Relaxed structures from a DFT study of (bis(trimethylsilyl)amido)diethylindium adsorbed on bare Cu(111)

They can include metastable forms and reference structures, such as a clean host or a free molecule. Learned potentials proposed many of the starting structures, and made any amorphous part.

A slab (C10Cu108H28InNSi2), relaxed in r2SCAN+rVV10 with the first 54 atoms held:
150
Lattice="13.0813 0 0 -6.5407 11.3288 0 0 0 30" pbc="T T F"
Cu 2.907 0 5
Cu 7.267 0 5
Cu 11.628 0 5
Cu 0.727 1.259 5
Cu 5.087 1.259 5
Cu 9.448 1.259 5
Cu -1.454 2.518 5
Cu 2.907 2.518 5
Cu 7.267 2.518 5
Cu 0.727 3.776 5
Cu 5.087 3.776 5
Cu 9.448 3.776 5
Cu -1.454 5.035 5
Cu 2.907 5.035 5
Cu 7.267 5.035 5
Cu -3.634 6.294 5
Cu 0.727 6.294 5
Cu 5.087 6.294 5
Cu -1.454 7.553 5
Cu 2.907 7.553 5
Cu 7.267 7.553 5
Cu -3.634 8.811 5
Cu 0.727 8.811 5
Cu 5.087 8.811 5
Cu -5.814 10.07 5
Cu -1.454 10.07 5
Cu 2.907 10.07 5
Cu 1.454 0 7.056
Cu 5.814 0 7.056
Cu 10.174 0 7.056
Cu -0.727 1.259 7.056
Cu 3.634 1.259 7.056
Cu 7.994 1.259 7.056
Cu 1.454 2.518 7.056
Cu 5.814 2.518 7.056
Cu 10.174 2.518 7.056
Cu -0.727 3.776 7.056
Cu 3.634 3.776 7.056
Cu 7.994 3.776 7.056
Cu -2.907 5.035 7.056
Cu 1.454 5.035 7.056
Cu 5.814 5.035 7.056
Cu -0.727 6.294 7.056
Cu 3.634 6.294 7.056
Cu 7.994 6.294 7.056
Cu -2.907 7.553 7.056
Cu 1.454 7.553 7.056
Cu 5.814 7.553 7.056
Cu -5.087 8.811 7.056
Cu -0.727 8.811 7.056
Cu 3.634 8.811 7.056
Cu -2.907 10.07 7.056
Cu 1.454 10.07 7.056
Cu 5.814 10.07 7.056
Cu 2.169 1.246 9.1
Cu 6.532 1.242 9.093
Cu 10.896 1.252 9.093
Cu -0.006 2.504 9.075
Cu 4.351 2.503 9.095
Cu 8.718 2.506 9.09
Cu -2.171 3.784 9.144
Cu 2.164 3.763 9.094
Cu 6.533 3.761 9.089
Cu 4.359 5.022 9.09
Cu 8.719 5.024 9.1
Cu 2.167 6.279 9.095
Cu 6.536 6.285 9.091
Cu -0.009 7.537 9.098
Cu 4.357 7.54 9.092
Cu 8.722 7.535 9.101
Cu -2.186 8.791 9.098
Cu 2.172 8.798 9.091
Cu 6.534 8.8 9.093
Cu -4.368 10.058 9.095
Cu -0.014 10.059 9.09
Cu 4.352 10.058 9.098
Cu -2.189 11.314 9.098
Cu 2.168 11.31 9.09
Cu 6.531 11.318 9.099
Cu -0.034 5.021 9.153
Cu -2.171 6.25 9.158
Cu 0.709 1.244 11.137
Cu 5.075 1.236 11.137
Cu 9.432 1.226 11.103
Cu 2.909 2.496 11.126
Cu 7.241 2.493 11.117
Cu 11.628 2.488 11.119
Cu 0.715 3.746 11.128
Cu 5.078 3.756 11.137
Cu 9.433 3.757 11.111
Cu 2.911 5.013 11.102
Cu 7.244 5.013 11.108
Cu 0.715 6.281 11.123
Cu 5.078 6.276 11.132
Cu 9.441 6.27 11.138
Cu -1.464 7.535 11.136
Cu 2.913 7.546 11.11
Cu 7.248 7.542 11.121
Cu -3.644 8.802 11.126
Cu 0.715 8.812 11.11
Cu 5.08 8.795 11.139
Cu -1.467 10.054 11.139
Cu 2.894 10.053 11.137
Cu 7.258 10.054 11.134
Cu -3.648 11.311 11.137
Cu 0.712 11.311 11.136
Cu 5.073 11.299 11.137
Cu -1.464 5.011 11.72
H 9.422 2.694 13.118
H 1.015 7.107 13.062
H -3.717 6.858 13.313
In -0.267 2.895 13.547
H 1.732 5.55 13.579
H 7.942 5.839 13.608
H 2.337 1.02 13.727
H 2.46 3.557 13.651
N -1.461 4.872 13.838
C 1.165 6.42 13.914
H -1.572 8.107 13.923
H 10.912 0.883 13.969
C 8.889 6.181 14.038
H 12.563 0.309 14.12
C 9.143 3.118 14.094
H 8.059 3.266 14.083
C 11.874 1.1 14.437
C 1.806 3.04 14.36
Si 9.996 4.731 14.525
C 2.325 1.635 14.637
H 1.798 6.974 14.616
Si -0.469 6.029 14.736
H 9.369 2.347 14.835
H 8.643 6.8 14.906
C -1.322 7.69 14.906
H 3.354 1.649 15.015
H 1.773 3.643 15.271
H 1.713 1.104 15.37
H -0.636 8.393 15.388
H -2.238 7.664 15.498
C 11.777 1.165 15.956
H 11.042 1.901 16.287
H 11.48 0.201 16.383
H -0.35 1.437 16.417
C 9.949 4.753 16.406
H -0.126 4.295 16.534
C -0.025 5.379 16.452
H 8.91 4.537 16.68
H 1.014 5.627 16.681
H -2.882 5.723 16.837
H 10.576 3.997 16.878
H -0.648 5.822 17.23

A slab (C10Cu108H28InNSi2), relaxed in r2SCAN+rVV10 with the first 54 atoms held:
150
Lattice="13.0813 0 0 -6.5407 11.3288 0 0 0 30" pbc="T T F"
Cu 2.907 0 5
Cu 7.267 0 5
Cu 11.628 0 5
Cu 0.727 1.259 5
Cu 5.087 1.259 5
Cu 9.448 1.259 5
Cu -1.454 2.518 5
Cu 2.907 2.518 5
Cu 7.267 2.518 5
Cu 0.727 3.776 5
Cu 5.087 3.776 5
Cu 9.448 3.776 5
Cu -1.454 5.035 5
Cu 2.907 5.035 5
Cu 7.267 5.035 5
Cu -3.634 6.294 5
Cu 0.727 6.294 5
Cu 5.087 6.294 5
Cu -1.454 7.553 5
Cu 2.907 7.553 5
Cu 7.267 7.553 5
Cu -3.634 8.811 5
Cu 0.727 8.811 5
Cu 5.087 8.811 5
Cu -5.814 10.07 5
Cu -1.454 10.07 5
Cu 2.907 10.07 5
Cu 1.454 0 7.056
Cu 5.814 0 7.056
Cu 10.174 0 7.056
Cu -0.727 1.259 7.056
Cu 3.634 1.259 7.056
Cu 7.994 1.259 7.056
Cu 1.454 2.518 7.056
Cu 5.814 2.518 7.056
Cu 10.174 2.518 7.056
Cu -0.727 3.776 7.056
Cu 3.634 3.776 7.056
Cu 7.994 3.776 7.056
Cu -2.907 5.035 7.056
Cu 1.454 5.035 7.056
Cu 5.814 5.035 7.056
Cu -0.727 6.294 7.056
Cu 3.634 6.294 7.056
Cu 7.994 6.294 7.056
Cu -2.907 7.553 7.056
Cu 1.454 7.553 7.056
Cu 5.814 7.553 7.056
Cu -5.087 8.811 7.056
Cu -0.727 8.811 7.056
Cu 3.634 8.811 7.056
Cu -2.907 10.07 7.056
Cu 1.454 10.07 7.056
Cu 5.814 10.07 7.056
Cu 2.171 1.242 9.099
Cu 6.53 1.247 9.099
Cu 10.889 1.251 9.09
Cu -0.007 2.502 9.098
Cu 4.352 2.503 9.095
Cu 8.706 2.503 9.091
Cu 2.173 3.759 9.093
Cu 6.534 3.772 9.098
Cu 10.892 3.763 9.092
Cu -0.004 5.021 9.092
Cu 4.362 5.026 9.1
Cu 8.711 5.025 9.097
Cu -2.194 6.283 9.094
Cu 2.175 6.276 9.09
Cu -0.002 7.539 9.09
Cu 4.358 7.536 9.101
Cu -2.197 8.798 9.095
Cu 2.172 8.8 9.09
Cu 6.548 8.777 9.142
Cu -4.366 10.058 9.075
Cu -0.009 10.057 9.096
Cu 4.358 10.055 9.092
Cu -2.192 11.314 9.1
Cu 2.171 11.318 9.094
Cu 6.535 11.311 9.092
Cu 6.551 6.311 9.162
Cu 8.687 7.541 9.154
Cu 5.071 1.238 11.138
Cu 9.432 1.238 11.135
Cu 0.713 1.251 11.139
Cu 2.897 2.495 11.135
Cu 7.252 2.496 11.139
Cu 11.615 2.497 11.136
Cu 5.077 3.747 11.124
Cu 9.435 3.739 11.112
Cu 0.72 3.755 11.139
Cu -1.447 5.003 11.112
Cu 2.887 5.007 11.119
Cu 7.259 5.014 11.138
Cu 0.716 6.273 11.132
Cu 5.081 6.278 11.138
Cu 9.436 6.269 11.121
Cu -1.45 7.538 11.102
Cu 2.883 7.533 11.108
Cu -3.646 8.808 11.133
Cu 0.717 8.792 11.138
Cu 5.074 8.791 11.114
Cu -1.452 10.053 11.127
Cu 2.88 10.056 11.118
Cu 7.264 10.061 11.115
Cu -3.653 11.305 11.139
Cu 0.713 11.314 11.138
Cu 5.072 11.325 11.103
Cu 7.262 7.536 11.72
H 9.85 5.529 13.065
H 5 9.755 13.112
H 5.097 5.595 13.312
H 3.637 6.55 13.627
H -2.577 7.111 13.587
In -4.671 9.682 13.55
H 4.372 0.342 13.747
H -1.926 9.141 13.68
N 7.278 7.667 13.837
H -0.131 0.278 13.934
H 7.292 4.429 13.922
C -3.115 6.221 13.918
C 4.603 6.248 14.045
H 1.49 0.931 14.099
H 3.653 9.121 14.061
C 4.73 9.317 14.084
C 0.835 0.111 14.415
C -2.604 9.63 14.386
Si 5.65 7.744 14.524
H -2.469 5.69 14.626
Si 8.315 6.548 14.733
C -2.154 11.059 14.659
H 4.912 10.099 14.825
C 7.53 4.855 14.904
H 4.394 5.617 14.915
H -1.128 11.095 15.04
H -2.614 9.03 15.299
H 3.748 0.233 15.388
H 8.246 4.179 15.382
H 6.617 4.843 15.501
C 0.722 0.056 15.933
H 0.369 1.007 16.348
H 6.562 10.614 16.262
C 5.604 7.728 16.406
H -4.858 11.166 16.409
C 8.731 7.215 16.451
H -4.497 8.294 16.534
H -3.302 7.01 16.68
H 4.558 7.904 16.68
H 5.893 6.77 16.839
H 6.203 8.509 16.875
H 8.126 6.744 17.227

A slab (C10Cu108H28InNSi2), relaxed in r2SCAN+rVV10 with the first 54 atoms held:
150
Lattice="13.0813 0 0 -6.5407 11.3288 0 0 0 30" pbc="T T F"
Cu 2.907 0 5
Cu 7.267 0 5
Cu 11.628 0 5
Cu 0.727 1.259 5
Cu 5.087 1.259 5
Cu 9.448 1.259 5
Cu -1.454 2.518 5
Cu 2.907 2.518 5
Cu 7.267 2.518 5
Cu 0.727 3.776 5
Cu 5.087 3.776 5
Cu 9.448 3.776 5
Cu -1.454 5.035 5
Cu 2.907 5.035 5
Cu 7.267 5.035 5
Cu -3.634 6.294 5
Cu 0.727 6.294 5
Cu 5.087 6.294 5
Cu -1.454 7.553 5
Cu 2.907 7.553 5
Cu 7.267 7.553 5
Cu -3.634 8.811 5
Cu 0.727 8.811 5
Cu 5.087 8.811 5
Cu -5.814 10.07 5
Cu -1.454 10.07 5
Cu 2.907 10.07 5
Cu 1.454 0 7.056
Cu 5.814 0 7.056
Cu 10.174 0 7.056
Cu -0.727 1.259 7.056
Cu 3.634 1.259 7.056
Cu 7.994 1.259 7.056
Cu 1.454 2.518 7.056
Cu 5.814 2.518 7.056
Cu 10.174 2.518 7.056
Cu -0.727 3.776 7.056
Cu 3.634 3.776 7.056
Cu 7.994 3.776 7.056
Cu -2.907 5.035 7.056
Cu 1.454 5.035 7.056
Cu 5.814 5.035 7.056
Cu -0.727 6.294 7.056
Cu 3.634 6.294 7.056
Cu 7.994 6.294 7.056
Cu -2.907 7.553 7.056
Cu 1.454 7.553 7.056
Cu 5.814 7.553 7.056
Cu -5.087 8.811 7.056
Cu -0.727 8.811 7.056
Cu 3.634 8.811 7.056
Cu -2.907 10.07 7.056
Cu 1.454 10.07 7.056
Cu 5.814 10.07 7.056
Cu 2.167 1.245 9.091
Cu 6.535 1.243 9.098
Cu 10.897 1.252 9.103
Cu -0.007 2.507 9.083
Cu 4.357 2.504 9.091
Cu 8.714 2.502 9.096
Cu 2.168 3.763 9.094
Cu 6.536 3.762 9.093
Cu 10.898 3.766 9.087
Cu 0.008 5.048 9.136
Cu 4.347 5.022 9.092
Cu 8.714 5.018 9.089
Cu -2.182 6.278 9.103
Cu 6.536 6.281 9.091
Cu 4.344 7.54 9.099
Cu 8.713 7.542 9.089
Cu -2.183 8.794 9.094
Cu 2.174 8.797 9.099
Cu 6.533 8.799 9.095
Cu -0.003 10.049 9.097
Cu -4.37 10.06 9.092
Cu 4.352 10.059 9.094
Cu -2.189 11.318 9.092
Cu 2.172 11.319 9.094
Cu 6.53 11.317 9.097
Cu 2.143 6.28 9.157
Cu 0.006 7.513 9.161
Cu 0.717 1.232 11.131
Cu 5.08 1.239 11.137
Cu 9.441 1.244 11.138
Cu 2.902 2.481 11.104
Cu 7.258 2.495 11.138
Cu 11.624 2.505 11.137
Cu 0.714 3.75 11.12
Cu 5.091 3.75 11.119
Cu 9.428 3.756 11.118
Cu -1.464 5.012 11.133
Cu 2.898 5.008 11.116
Cu 7.254 5.015 11.137
Cu 5.085 6.273 11.108
Cu 9.418 6.272 11.103
Cu -1.469 7.534 11.128
Cu 2.887 7.538 11.136
Cu 7.253 7.534 11.133
Cu -3.664 8.802 11.111
Cu 0.723 8.795 11.137
Cu 5.084 8.803 11.12
Cu -1.459 10.068 11.11
Cu 2.899 10.065 11.125
Cu 7.253 10.054 11.141
Cu -3.643 11.309 11.134
Cu 0.72 11.313 11.139
Cu 5.076 11.316 11.138
Cu 0.718 6.274 11.722
H 2.969 4.022 13.119
H -1.776 8.36 13.06
H 2.956 8.18 13.316
In -0.448 4.176 13.551
H -2.484 6.806 13.599
H 4.392 7.184 13.616
H 10.064 2.262 13.738
H 9.904 4.799 13.668
N 0.727 6.162 13.844
H 1.496 2.198 13.942
C -1.918 7.682 13.92
H 0.801 9.399 13.927
C 3.439 7.512 14.043
H -0.142 1.589 14.1
C 3.236 4.449 14.097
H 4.317 4.618 14.091
C 0.534 2.39 14.419
C 10.564 4.288 14.376
Si 2.354 6.046 14.53
C 10.067 2.875 14.649
H -2.548 8.241 14.621
Si -0.278 7.309 14.739
H 3.021 3.67 14.833
H 3.674 8.135 14.911
C 0.553 8.98 14.909
H 9.038 2.874 15.026
H -2.49 4.888 15.289
H 10.686 2.352 15.381
H -0.144 9.675 15.388
H 1.467 8.967 15.504
C 0.641 2.444 15.938
H 1.358 3.197 16.27
H 0.968 1.484 16.354
H -0.317 2.685 16.408
C 2.399 6.066 16.411
H -0.596 5.572 16.54
C -0.716 6.654 16.456
H 3.44 5.866 16.686
H -1.76 6.884 16.682
H 2.132 7.031 16.842
H 1.782 5.301 16.881
H -0.103 7.11 17.234

A slab (C10Cu108H28InNSi2), relaxed in r2SCAN+rVV10 with the first 54 atoms held:
150
Lattice="13.0813 0 0 -6.5407 11.3288 0 0 0 30" pbc="T T F"
Cu 2.907 0 5
Cu 7.267 0 5
Cu 11.628 0 5
Cu 0.727 1.259 5
Cu 5.087 1.259 5
Cu 9.448 1.259 5
Cu -1.454 2.518 5
Cu 2.907 2.518 5
Cu 7.267 2.518 5
Cu 0.727 3.776 5
Cu 5.087 3.776 5
Cu 9.448 3.776 5
Cu -1.454 5.035 5
Cu 2.907 5.035 5
Cu 7.267 5.035 5
Cu -3.634 6.294 5
Cu 0.727 6.294 5
Cu 5.087 6.294 5
Cu -1.454 7.553 5
Cu 2.907 7.553 5
Cu 7.267 7.553 5
Cu -3.634 8.811 5
Cu 0.727 8.811 5
Cu 5.087 8.811 5
Cu -5.814 10.07 5
Cu -1.454 10.07 5
Cu 2.907 10.07 5
Cu 1.454 0 7.056
Cu 5.814 0 7.056
Cu 10.174 0 7.056
Cu -0.727 1.259 7.056
Cu 3.634 1.259 7.056
Cu 7.994 1.259 7.056
Cu 1.454 2.518 7.056
Cu 5.814 2.518 7.056
Cu 10.174 2.518 7.056
Cu -0.727 3.776 7.056
Cu 3.634 3.776 7.056
Cu 7.994 3.776 7.056
Cu -2.907 5.035 7.056
Cu 1.454 5.035 7.056
Cu 5.814 5.035 7.056
Cu -0.727 6.294 7.056
Cu 3.634 6.294 7.056
Cu 7.994 6.294 7.056
Cu -2.907 7.553 7.056
Cu 1.454 7.553 7.056
Cu 5.814 7.553 7.056
Cu -5.087 8.811 7.056
Cu -0.727 8.811 7.056
Cu 3.634 8.811 7.056
Cu -2.907 10.07 7.056
Cu 1.454 10.07 7.056
Cu 5.814 10.07 7.056
Cu 10.894 1.246 9.097
Cu 2.173 1.251 9.09
Cu 6.536 1.251 9.09
Cu -0.003 2.51 9.093
Cu 4.353 2.511 9.1
Cu 8.714 2.507 9.094
Cu 2.184 3.788 9.143
Cu 6.525 3.769 9.101
Cu 10.898 3.766 9.101
Cu -0.009 5.022 9.074
Cu 8.714 5.023 9.094
Cu -2.187 6.279 9.099
Cu 6.526 6.279 9.098
Cu -0.003 7.53 9.096
Cu 4.35 7.537 9.098
Cu 8.713 7.538 9.097
Cu -2.187 8.795 9.097
Cu 2.173 8.792 9.095
Cu 6.539 8.794 9.089
Cu -4.37 10.054 9.094
Cu -0.01 10.062 9.09
Cu 4.354 10.056 9.089
Cu -2.189 11.315 9.089
Cu 2.171 11.321 9.091
Cu 6.531 11.309 9.088
Cu 4.318 5.022 9.158
Cu 2.184 6.257 9.155
Cu 0.707 1.228 11.099
Cu 5.083 1.23 11.11
Cu 9.436 1.246 11.138
Cu 2.901 2.497 11.112
Cu 7.266 2.497 11.123
Cu 11.607 2.492 11.133
Cu 0.707 3.763 11.114
Cu 5.071 3.76 11.139
Cu 9.438 3.763 11.133
Cu -1.457 5.019 11.142
Cu 7.264 5.023 11.126
Cu 0.703 6.264 11.136
Cu 5.078 6.276 11.134
Cu 9.439 6.274 11.138
Cu -1.473 7.539 11.133
Cu 2.901 7.539 11.123
Cu 7.26 7.533 11.139
Cu -3.647 8.788 11.137
Cu 0.701 8.802 11.101
Cu 5.096 8.803 11.107
Cu 7.26 10.049 11.136
Cu -1.467 10.054 11.134
Cu 2.898 10.077 11.106
Cu -3.642 11.293 11.117
Cu 0.716 11.313 11.131
Cu 5.079 11.31 11.135
Cu 2.894 5.015 11.725
H 3.517 8.175 13.039
H 2.141 1.924 13.089
H 5.65 4.096 13.347
H 1.767 7.937 13.37
In 0.461 4.937 13.557
H -0.481 8.376 13.579
H 5.563 2.361 13.693
H -0.128 2.18 13.763
C 2.762 7.974 13.822
H -1.548 3.207 13.88
N 2.769 4.957 13.856
H 5.614 6.513 14.01
H 3.349 1.09 14.069
C 2.628 1.914 14.075
C 5.331 3.354 14.092
H -1.744 6.219 14.142
C -0.528 3.066 14.259
Si 3.505 3.503 14.544
H 2.789 8.849 14.479
C -0.778 6.47 14.596
C -0.572 7.971 14.596
Si 3.236 6.415 14.739
H 1.844 1.668 14.794
H 5.972 3.509 14.965
C 5.091 6.549 14.972
H 0.325 8.266 15.143
H -1.42 8.488 15.058
H 5.315 7.52 15.424
H 5.52 5.78 15.615
H -0.811 6.087 15.622
C -0.534 2.922 15.776
H -1.135 2.063 16.096
H 0.47 2.776 16.18
H -0.953 3.805 16.265
C 3.478 3.464 16.425
H 1.348 6.242 16.38
C 2.397 6.545 16.417
H 3.807 2.461 16.717
H 2.421 7.589 16.74
H 2.485 3.621 16.848
H 4.163 4.175 16.886
H 2.888 5.952 17.187

A slab (C10Cu108H28InNSi2), relaxed in r2SCAN+rVV10 with the first 54 atoms held:
150
Lattice="13.0813 0 0 -6.5407 11.3288 0 0 0 30" pbc="T T F"
Cu 2.907 0 5
Cu 7.267 0 5
Cu 11.628 0 5
Cu 0.727 1.259 5
Cu 5.087 1.259 5
Cu 9.448 1.259 5
Cu -1.454 2.518 5
Cu 2.907 2.518 5
Cu 7.267 2.518 5
Cu 0.727 3.776 5
Cu 5.087 3.776 5
Cu 9.448 3.776 5
Cu -1.454 5.035 5
Cu 2.907 5.035 5
Cu 7.267 5.035 5
Cu -3.634 6.294 5
Cu 0.727 6.294 5
Cu 5.087 6.294 5
Cu -1.454 7.553 5
Cu 2.907 7.553 5
Cu 7.267 7.553 5
Cu -3.634 8.811 5
Cu 0.727 8.811 5
Cu 5.087 8.811 5
Cu -5.814 10.07 5
Cu -1.454 10.07 5
Cu 2.907 10.07 5
Cu 1.454 0 7.056
Cu 5.814 0 7.056
Cu 10.174 0 7.056
Cu -0.727 1.259 7.056
Cu 3.634 1.259 7.056
Cu 7.994 1.259 7.056
Cu 1.454 2.518 7.056
Cu 5.814 2.518 7.056
Cu 10.174 2.518 7.056
Cu -0.727 3.776 7.056
Cu 3.634 3.776 7.056
Cu 7.994 3.776 7.056
Cu -2.907 5.035 7.056
Cu 1.454 5.035 7.056
Cu 5.814 5.035 7.056
Cu -0.727 6.294 7.056
Cu 3.634 6.294 7.056
Cu 7.994 6.294 7.056
Cu -2.907 7.553 7.056
Cu 1.454 7.553 7.056
Cu 5.814 7.553 7.056
Cu -5.087 8.811 7.056
Cu -0.727 8.811 7.056
Cu 3.634 8.811 7.056
Cu -2.907 10.07 7.056
Cu 1.454 10.07 7.056
Cu 5.814 10.07 7.056
Cu 2.175 1.246 9.101
Cu 6.531 1.244 9.097
Cu 10.893 1.248 9.106
Cu -0.007 2.503 9.104
Cu 4.354 2.504 9.098
Cu 8.714 2.503 9.108
Cu 2.174 3.763 9.098
Cu 6.532 3.765 9.099
Cu 10.895 3.765 9.098
Cu -0.013 5.023 9.103
Cu 4.353 5.023 9.099
Cu 8.711 5.021 9.1
Cu -2.187 6.276 9.109
Cu 2.176 6.28 9.095
Cu 6.532 6.283 9.1
Cu -0.007 7.538 9.095
Cu 4.353 7.539 9.099
Cu 8.713 7.54 9.1
Cu -2.189 8.799 9.098
Cu 2.171 8.795 9.096
Cu 6.533 8.8 9.099
Cu -4.368 10.059 9.098
Cu -0.009 10.054 9.095
Cu 4.352 10.054 9.095
Cu -2.188 11.314 9.098
Cu 2.174 11.316 9.104
Cu 6.536 11.317 9.097
Cu 0.721 1.234 11.136
Cu 5.071 1.238 11.138
Cu 9.436 1.234 11.149
Cu 2.897 2.498 11.137
Cu 7.245 2.498 11.124
Cu 11.611 2.514 11.144
Cu 0.726 3.765 11.131
Cu 5.067 3.757 11.136
Cu 9.444 3.764 11.143
Cu 2.897 5.017 11.14
Cu 7.251 5.019 11.133
Cu 0.726 6.277 11.124
Cu 5.074 6.275 11.139
Cu 9.425 6.279 11.135
Cu -1.459 7.541 11.123
Cu 2.897 7.531 11.139
Cu 7.251 7.535 11.138
Cu -3.645 8.795 11.134
Cu 0.718 8.794 11.136
Cu 5.077 8.789 11.139
Cu 2.897 10.039 11.129
Cu 7.26 10.046 11.14
Cu -1.466 10.051 11.14
Cu -3.643 11.308 11.142
Cu 0.705 11.304 11.126
Cu 5.083 11.299 11.119
Cu -1.465 4.998 11.169
H -1.172 6.435 13.179
H 9.862 1.443 13.258
H -0.533 1.533 13.37
H 8.047 4.035 13.52
H -3.66 6.351 13.639
H 8.425 0.493 13.709
H 0.844 2.57 13.732
H 6.723 2.917 13.896
C 9.294 1.028 14.11
C -0.108 2.203 14.132
C -1.561 6.098 14.152
C 7.542 3.5 14.336
In -1.484 3.909 14.269
C -2.948 6.654 14.421
H -2.955 7.749 14.446
H 9.95 0.298 14.595
H -0.83 6.438 14.893
H 7.102 4.261 14.989
H 0.698 0.585 15.334
Si 8.77 2.421 15.268
H -3.355 6.288 15.365
C 0.06 1.466 15.453
N 10.138 3.327 15.738
H 12.178 1.133 15.844
H 0.519 2.098 16.218
H 6.935 1.126 16.261
C 7.838 1.59 16.668
H -0.16 4.359 16.818
H -1.13 5.834 16.964
H 8.431 0.802 17.134
Si 10.497 3.821 17.345
H 7.524 2.285 17.449
C -0.99 4.827 17.361
H 9.018 5.827 17.515
C 9.167 4.914 18.096
H 11.537 1.7 18.151
H 8.204 4.403 18.154
H -0.65 4.936 18.395
C 10.765 2.38 18.518
H 9.854 1.799 18.67
H 9.439 5.21 19.113
H 11.085 2.748 19.497

The free adsorbate (C10H28InNSi2), relaxed in r2SCAN+rVV10:
42
C10H28InNSi2
In 0.735 1.446 -0.143
C -0.513 2.05 2.633
C 0.226 2.762 1.505
H -0.836 2.75 3.409
H -1.399 1.525 2.269
H 0.117 1.3 3.116
H -0.388 3.559 1.075
H 1.139 3.244 1.865
C 2.988 2.684 -1.978
C 1.968 1.55 -1.926
H 3.701 2.626 -1.153
H 2.509 3.664 -1.917
H 3.568 2.666 -2.905
H 2.453 0.573 -2.002
H 1.274 1.607 -2.77
C 2.177 -0.838 1.462
Si 0.515 -1.577 0.952
C -0.43 -2.004 2.514
C 0.839 -3.175 0.027
N -0.271 -0.409 -0.013
Si -1.644 -0.542 -1.017
C -2.236 1.213 -1.38
C -1.264 -1.358 -2.663
C -3.035 -1.495 -0.199
H 2.737 -1.52 2.108
H 2.061 0.091 2.033
H 2.816 -0.634 0.596
H 0.122 -2.717 3.132
H -0.626 -1.116 3.118
H -1.396 -2.456 2.275
H 1.415 -2.996 -0.884
H 1.39 -3.892 0.641
H -0.099 -3.653 -0.268
H -1.487 1.796 -1.932
H -3.132 1.214 -2.005
H -2.479 1.755 -0.462
H -0.918 -2.385 -2.521
H -2.14 -1.389 -3.316
H -0.472 -0.819 -3.191
H -3.315 -1.048 0.757
H -3.925 -1.523 -0.833
H -2.742 -2.53 -0.006

A slab (C10Cu108H28InNSi2), relaxed in rev-vdW-DF2 with the first 54 atoms held:
150
Lattice="13.2553 0 0 -6.6277 11.4794 0 0 0 30.399" pbc="T T F"
Cu 2.946 0 5.066
Cu 7.364 0 5.066
Cu 11.783 0 5.066
Cu 0.737 1.276 5.066
Cu 5.155 1.276 5.066
Cu 9.574 1.276 5.066
Cu -1.473 2.551 5.066
Cu 2.946 2.551 5.066
Cu 7.364 2.551 5.066
Cu 0.737 3.826 5.066
Cu 5.155 3.826 5.066
Cu 9.574 3.826 5.066
Cu -1.473 5.102 5.066
Cu 2.946 5.102 5.066
Cu 7.364 5.102 5.066
Cu -3.682 6.378 5.066
Cu 0.737 6.378 5.066
Cu 5.155 6.378 5.066
Cu -1.473 7.654 5.066
Cu 2.946 7.654 5.066
Cu 7.364 7.654 5.066
Cu -3.682 8.928 5.066
Cu 0.737 8.928 5.066
Cu 5.155 8.928 5.066
Cu -5.891 10.204 5.066
Cu -1.473 10.204 5.066
Cu 2.946 10.204 5.066
Cu 1.473 0 7.15
Cu 5.891 0 7.15
Cu 10.309 0 7.15
Cu -0.737 1.276 7.15
Cu 3.682 1.276 7.15
Cu 8.1 1.276 7.15
Cu 1.473 2.551 7.15
Cu 5.891 2.551 7.15
Cu 10.309 2.551 7.15
Cu -0.737 3.826 7.15
Cu 3.682 3.826 7.15
Cu 8.1 3.826 7.15
Cu -2.946 5.102 7.15
Cu 1.473 5.102 7.15
Cu 5.891 5.102 7.15
Cu -0.737 6.378 7.15
Cu 3.682 6.378 7.15
Cu 8.1 6.378 7.15
Cu -2.946 7.654 7.15
Cu 1.473 7.654 7.15
Cu 5.891 7.654 7.15
Cu -5.155 8.928 7.15
Cu -0.737 8.928 7.15
Cu 3.682 8.928 7.15
Cu -2.946 10.204 7.15
Cu 1.473 10.204 7.15
Cu 5.891 10.204 7.15
Cu 2.199 1.254 9.218
Cu 6.615 1.26 9.219
Cu 11.033 1.261 9.21
Cu -0.009 2.531 9.217
Cu 4.409 2.534 9.216
Cu 8.82 2.531 9.211
Cu 2.2 3.806 9.214
Cu 6.618 3.818 9.218
Cu 11.034 3.808 9.212
Cu -0.007 5.083 9.212
Cu 4.417 5.089 9.218
Cu 8.821 5.088 9.215
Cu -2.226 6.362 9.212
Cu 2.201 6.356 9.211
Cu -0.006 7.636 9.21
Cu 4.415 7.631 9.216
Cu -2.231 8.91 9.215
Cu 2.198 8.912 9.21
Cu -4.428 10.185 9.2
Cu -0.012 10.187 9.214
Cu 4.413 10.184 9.209
Cu -2.224 11.461 9.218
Cu 2.198 11.463 9.214
Cu 6.623 11.453 9.216
Cu 6.638 6.392 9.273
Cu 8.801 7.64 9.264
Cu 6.635 8.892 9.257
Cu 5.134 1.248 11.287
Cu 9.555 1.248 11.285
Cu 0.718 1.257 11.282
Cu 2.932 2.52 11.287
Cu 7.345 2.526 11.289
Cu 11.765 2.523 11.286
Cu 0.725 3.799 11.289
Cu 5.141 3.795 11.28
Cu 9.554 3.787 11.261
Cu -1.476 5.067 11.26
Cu 2.927 5.069 11.27
Cu 7.347 5.085 11.289
Cu 0.722 6.35 11.284
Cu 5.155 6.359 11.28
Cu 9.545 6.353 11.257
Cu -1.479 7.629 11.253
Cu 2.923 7.626 11.26
Cu -3.709 8.907 11.292
Cu 0.722 8.901 11.288
Cu 5.147 8.894 11.253
Cu -1.479 10.178 11.27
Cu 2.919 10.18 11.267
Cu 7.359 10.173 11.284
Cu -3.705 11.444 11.288
Cu 0.719 11.456 11.287
Cu 5.138 11.463 11.253
Cu 7.347 7.626 11.989
H 9.865 5.566 13.282
H 5.067 9.898 13.317
H 5.083 5.797 13.562
H -2.662 7.113 13.839
In -4.69 9.784 13.773
H 4.548 0.215 13.949
H 3.653 6.795 13.928
H -1.955 9.142 13.871
H -0.01 0.3 14.131
N 7.366 7.785 14.091
H 7.255 4.532 14.185
C -3.238 6.233 14.156
H 1.642 0.922 14.269
C 4.625 6.454 14.323
C 4.852 9.528 14.337
H 3.762 9.372 14.402
C 0.961 0.126 14.615
C -2.602 9.665 14.591
Si 5.727 7.923 14.789
H -2.612 5.659 14.861
C -2.09 11.076 14.865
Si 8.378 6.62 14.988
H 5.118 10.34 15.029
C 7.524 4.95 15.17
H 4.418 5.818 15.199
H -1.054 11.065 15.246
H -2.641 9.059 15.509
H 3.921 0.128 15.606
H 8.226 4.245 15.645
H 6.614 4.978 15.786
C 0.861 0.106 16.138
H 0.524 1.081 16.533
H 6.773 10.831 16.497
H -4.798 11.365 16.615
C 8.833 7.275 16.711
C 5.704 7.937 16.68
H -4.512 8.368 16.793
H -3.377 7.012 16.936
H 4.661 8.154 16.969
H 5.971 6.971 17.13
H 6.339 8.714 17.128
H 8.204 6.833 17.495
